Relaxed surfaces of BaC2 (I4/mmm)

Miller indices refer to the conventional cell with roughly a = 4.4 Å, c = 7.3 Å. A slab's termination, or an adsorbate's site, needn't be the most stable one. Unless it was free, the lattice is the bulk crystal's, which may come from another functional.

A (110) slab (5 Ba and 10 C atoms), relaxed in r2SCAN:
15
Lattice="4.7644 0 0 -0.7415 4.7063 0 0 0 28.1826" pbc="T T F"
C 2.489 1.945 7.94
C 1.534 2.761 7.94
Ba 0 0 7.964
C 4.288 0.408 10.988
Ba 2.011 2.353 10.988
C -0.265 4.299 10.988
Ba 0 0 14.091
C 2.488 1.945 14.091
C 1.534 2.761 14.091
C 4.288 0.408 17.194
Ba 2.011 2.353 17.195
C -0.265 4.299 17.194
Ba 0 0 20.219
C 2.489 1.945 20.243
C 1.534 2.761 20.243

A (001) slab (4 Ba and 8 C atoms), relaxed in r2SCAN:
12
Lattice="4.3779 0 0 0 4.3779 0 0 0 27.9197" pbc="T T F"
C 0.491 0.013 8.171
Ba 2.357 2.202 8.648
C 4.242 0.013 9.259
C 2.107 2.2 11.56
Ba 4.185 0.009 12.196
C 1.857 2.196 12.79
C 4.05 0.006 15.196
Ba 2.006 2.192 15.788
C 4.312 0.002 16.423
C 2.077 2.191 18.727
Ba 0.193 0.002 19.336
C 2.706 2.192 19.814
